Relaxed structures from a DFT study of these cases:
- Cu (Fm-3m)
- pseudomorphic Cu on Ag(111)

They can include metastable forms and reference structures, such as a clean host or a free molecule. Learned potentials proposed many of the starting structures, and made any amorphous part.

Whole layers (Ag8Cu), relaxed in r2SCAN+rVV10 with the first 2 atoms held:
9
Lattice="2.8829 0 0 1.4414 2.4966 0 0 0 38.5" pbc="T T F"
Ag 1.441 0.832 2
Ag 2.883 1.664 4.354
Ag 0 0 6.708
Ag 1.441 0.832 9.064
Ag 2.882 1.664 11.421
Ag 0 0 13.779
Ag 1.441 0.832 16.131
Ag 2.882 1.664 18.485
Cu 2.882 0 20.538

Whole layers (Ag8Cu), relaxed in r2SCAN+rVV10 with the first 2 atoms held:
9
Lattice="2.8829 0 0 1.4414 2.4966 0 0 0 38.5" pbc="T T F"
Ag 1.441 0.832 2
Ag 2.883 1.664 4.354
Ag 1.441 2.496 6.706
Ag 1.441 0.831 9.06
Ag 2.882 1.663 11.416
Ag 1.44 2.495 13.775
Ag 1.44 0.83 16.127
Ag 2.882 1.663 18.49
Cu 1.44 0.831 20.549

Whole layers (Ag8Cu), relaxed in PBEsol with the first 2 atoms held:
9
Lattice="2.8668 0 0 1.4334 2.4827 0 0 0 38.2848" pbc="T T F"
Ag 1.433 0.828 1.989
Ag 2.867 1.655 4.33
Ag 0.001 0.001 6.669
Ag 1.435 0.829 9.012
Ag 2.869 1.657 11.357
Ag 0.003 0.002 13.702
Ag 1.437 0.83 16.04
Ag 2.87 1.657 18.381
Cu 0.003 0.002 20.428

Whole layers (Ag8Cu), relaxed in rev-vdW-DF2 with the first 2 atoms held:
9
Lattice="2.9051 0 0 1.4526 2.5159 0 0 0 38.7976" pbc="T T F"
Ag 1.453 0.839 2.015
Ag 2.905 1.677 4.388
Ag 0 0 6.758
Ag 1.453 0.839 9.13
Ag 2.906 1.677 11.505
Ag 0.001 0 13.882
Ag 1.454 0.839 16.249
Ag 2.906 1.678 18.621
Cu 0.001 0 20.702

Whole layers (Ag8Cu), relaxed in RPBE with the first 2 atoms held:
9
Lattice="2.9775 0 0 1.4888 2.5786 0 0 0 39.7643" pbc="T T F"
Ag 1.489 0.86 2.066
Ag 2.978 1.719 4.497
Ag 0 0 6.922
Ag 1.489 0.86 9.35
Ag 2.978 1.72 11.783
Ag 0.001 0.001 14.219
Ag 1.49 0.86 16.644
Ag 2.979 1.72 19.073
Cu 0.001 0.001 21.184

Whole layers (Ag8Cu2), relaxed in r2SCAN+rVV10 with the first 2 atoms held:
10
Lattice="2.8829 0 0 1.4414 2.4966 0 0 0 38.5" pbc="T T F"
Ag 1.441 0.832 2
Ag 2.883 1.664 4.354
Ag 2.883 0.003 6.703
Ag 1.441 0.839 9.066
Ag 2.882 1.674 11.421
Ag 2.882 0.012 13.784
Ag 1.441 0.847 16.138
Ag 2.882 1.681 18.497
Cu 2.882 0.017 20.583
Cu 1.441 0.85 22.345

Whole layers (Ag8Cu2), relaxed in r2SCAN+rVV10 with the first 2 atoms held:
10
Lattice="2.8829 0 0 1.4414 2.4966 0 0 0 38.5" pbc="T T F"
Ag 1.441 0.832 2
Ag 2.883 1.664 4.354
Ag 1.442 2.495 6.706
Ag 1.443 0.828 9.073
Ag 2.885 1.658 11.432
Ag 1.444 2.49 13.797
Ag 1.444 0.824 16.153
Ag 2.886 1.655 18.515
Cu 1.444 2.487 20.607
Cu 2.885 1.655 22.373

Whole layers (Ag8Cu2), relaxed in PBEsol with the first 2 atoms held:
10
Lattice="2.8668 0 0 1.4334 2.4827 0 0 0 38.2848" pbc="T T F"
Ag 1.433 0.828 1.989
Ag 2.867 1.655 4.33
Ag 1.434 2.477 6.667
Ag 1.434 0.817 9.018
Ag 2.868 1.641 11.363
Ag 1.434 2.465 13.714
Ag 1.434 0.808 16.055
Ag 2.868 1.636 18.401
Cu 1.434 2.465 20.483
Cu 1.434 0.81 22.259

Whole layers (Ag8Cu2), relaxed in rev-vdW-DF2 with the first 2 atoms held:
10
Lattice="2.9051 0 0 1.4526 2.5159 0 0 0 38.7976" pbc="T T F"
Ag 1.453 0.839 2.015
Ag 2.905 1.677 4.388
Ag 1.453 2.511 6.756
Ag 1.453 0.829 9.138
Ag 2.906 1.663 11.514
Ag 1.454 2.497 13.897
Ag 1.454 0.817 16.27
Ag 2.906 1.653 18.647
Cu 1.454 2.491 20.755
Cu 1.454 0.814 22.552

Whole layers (Ag8Cu2), relaxed in RPBE with the first 2 atoms held:
10
Lattice="2.9775 0 0 1.4888 2.5786 0 0 0 39.7643" pbc="T T F"
Ag 1.489 0.86 2.066
Ag 2.978 1.719 4.497
Ag 0 0 6.919
Ag 1.489 0.86 9.359
Ag 2.977 1.719 11.792
Ag 0 0 14.235
Ag 1.488 0.859 16.668
Ag 2.977 1.719 19.108
Cu 1.488 2.578 21.261
Cu 1.488 0.859 23.078

Whole layers (Ag8Cu3), relaxed in r2SCAN+rVV10 with the first 2 atoms held:
11
Lattice="2.8829 0 0 1.4414 2.4966 0 0 0 38.5" pbc="T T F"
Ag 1.441 0.832 2
Ag 2.883 1.664 4.354
Ag 1.441 2.494 6.707
Ag 1.442 0.826 9.061
Ag 2.883 1.656 11.417
Ag 1.442 2.485 13.774
Ag 1.442 0.819 16.13
Ag 2.883 1.65 18.494
Cu 1.442 2.481 20.581
Cu 1.442 0.817 22.401
Cu 2.883 1.649 24.178

Whole layers (Ag8Cu3), relaxed in r2SCAN+rVV10 with the first 2 atoms held:
11
Lattice="2.8829 0 0 1.4414 2.4966 0 0 0 38.5" pbc="T T F"
Ag 1.441 0.832 2
Ag 2.883 1.664 4.354
Ag 2.883 0.002 6.707
Ag 1.441 0.836 9.061
Ag 2.883 1.669 11.417
Ag 2.883 0.006 13.774
Ag 1.442 0.84 16.13
Ag 2.883 1.673 18.493
Cu 2.883 0.009 20.581
Cu 1.441 0.841 22.402
Cu 2.883 0.009 24.182

Whole layers (Ag8Cu3), relaxed in PBEsol with the first 2 atoms held:
11
Lattice="2.8668 0 0 1.4334 2.4827 0 0 0 38.2848" pbc="T T F"
Ag 1.433 0.828 1.989
Ag 2.867 1.655 4.33
Ag 1.436 2.479 6.667
Ag 1.439 0.82 9.008
Ag 2.874 1.644 11.351
Ag 1.443 2.469 13.695
Ag 1.444 0.811 16.037
Ag 2.878 1.638 18.386
Cu 1.445 2.465 20.469
Cu 1.445 0.81 22.3
Cu 2.878 1.638 24.087

Whole layers (Ag8Cu3), relaxed in rev-vdW-DF2 with the first 2 atoms held:
11
Lattice="2.9051 0 0 1.4526 2.5159 0 0 0 38.7976" pbc="T T F"
Ag 1.453 0.839 2.015
Ag 2.905 1.677 4.388
Ag 2.905 0.005 6.757
Ag 1.452 0.848 9.128
Ag 2.905 1.691 11.501
Ag 2.905 0.018 13.876
Ag 1.452 0.86 16.25
Ag 2.904 1.702 18.63
Cu 2.904 0.025 20.74
Cu 1.452 0.864 22.587
Cu 2.904 1.703 24.397

Whole layers (Ag8Cu3), relaxed in RPBE with the first 2 atoms held:
11
Lattice="2.9775 0 0 1.4888 2.5786 0 0 0 39.7643" pbc="T T F"
Ag 1.489 0.86 2.066
Ag 2.978 1.719 4.497
Ag 0 0 6.924
Ag 1.489 0.86 9.352
Ag 2.978 1.719 11.785
Ag 0 0 14.219
Ag 1.489 0.86 16.653
Ag 2.978 1.72 19.098
Cu 2.978 0.001 21.253
Cu 1.489 0.861 23.136
Cu 2.977 1.72 24.969

Whole layers (Ag8Cu), relaxed in r2SCAN+rVV10 with the first 2 atoms held:
9
Lattice="2.8829 0 0 1.4414 2.4966 0 0 0 38.5" pbc="T T F"
Ag 1.441 0.832 2
Ag 2.883 1.664 4.354
Ag 0 0 6.71
Ag 1.441 0.832 9.068
Ag 2.883 1.664 11.429
Ag 0 0 13.786
Ag 1.442 0.832 16.138
Cu 2.883 1.665 18.212
Ag 0 0 20.27

Whole layers (Ag8Cu), relaxed in r2SCAN+rVV10 with the first 2 atoms held:
9
Lattice="2.8829 0 0 1.4414 2.4966 0 0 0 38.5" pbc="T T F"
Ag 1.441 0.832 2
Ag 2.883 1.664 4.354
Ag 0 0 6.71
Ag 1.441 0.832 9.068
Ag 2.883 1.665 11.428
Ag 0 0 13.786
Ag 1.441 0.833 16.139
Cu 2.883 1.665 18.218
Ag 1.441 0.833 20.284

Whole layers (Ag8Cu), relaxed in PBEsol with the first 2 atoms held:
9
Lattice="2.8668 0 0 1.4334 2.4827 0 0 0 38.2848" pbc="T T F"
Ag 1.433 0.828 1.989
Ag 2.867 1.655 4.33
Ag 0 0 6.67
Ag 1.433 0.827 9.015
Ag 2.866 1.655 11.361
Ag 2.866 0 13.704
Ag 1.433 0.827 16.044
Cu 2.866 1.655 18.117
Ag 2.866 0 20.173

Whole layers (Ag8Cu), relaxed in rev-vdW-DF2 with the first 2 atoms held:
9
Lattice="2.9051 0 0 1.4526 2.5159 0 0 0 38.7976" pbc="T T F"
Ag 1.453 0.839 2.015
Ag 2.905 1.677 4.388
Ag 0 0 6.76
Ag 1.452 0.839 9.135
Ag 2.905 1.677 11.513
Ag 0 0 13.888
Ag 1.452 0.839 16.259
Cu 2.905 1.677 18.358
Ag 0 0 20.445

Whole layers (Ag8Cu), relaxed in RPBE with the first 2 atoms held:
9
Lattice="2.9775 0 0 1.4888 2.5786 0 0 0 39.7643" pbc="T T F"
Ag 1.489 0.86 2.066
Ag 2.978 1.719 4.497
Ag 0 0 6.924
Ag 1.489 0.859 9.354
Ag 2.977 1.719 11.79
Ag 1.489 2.578 14.226
Ag 1.488 0.859 16.656
Cu 2.977 1.719 18.794
Ag 0 0 20.918
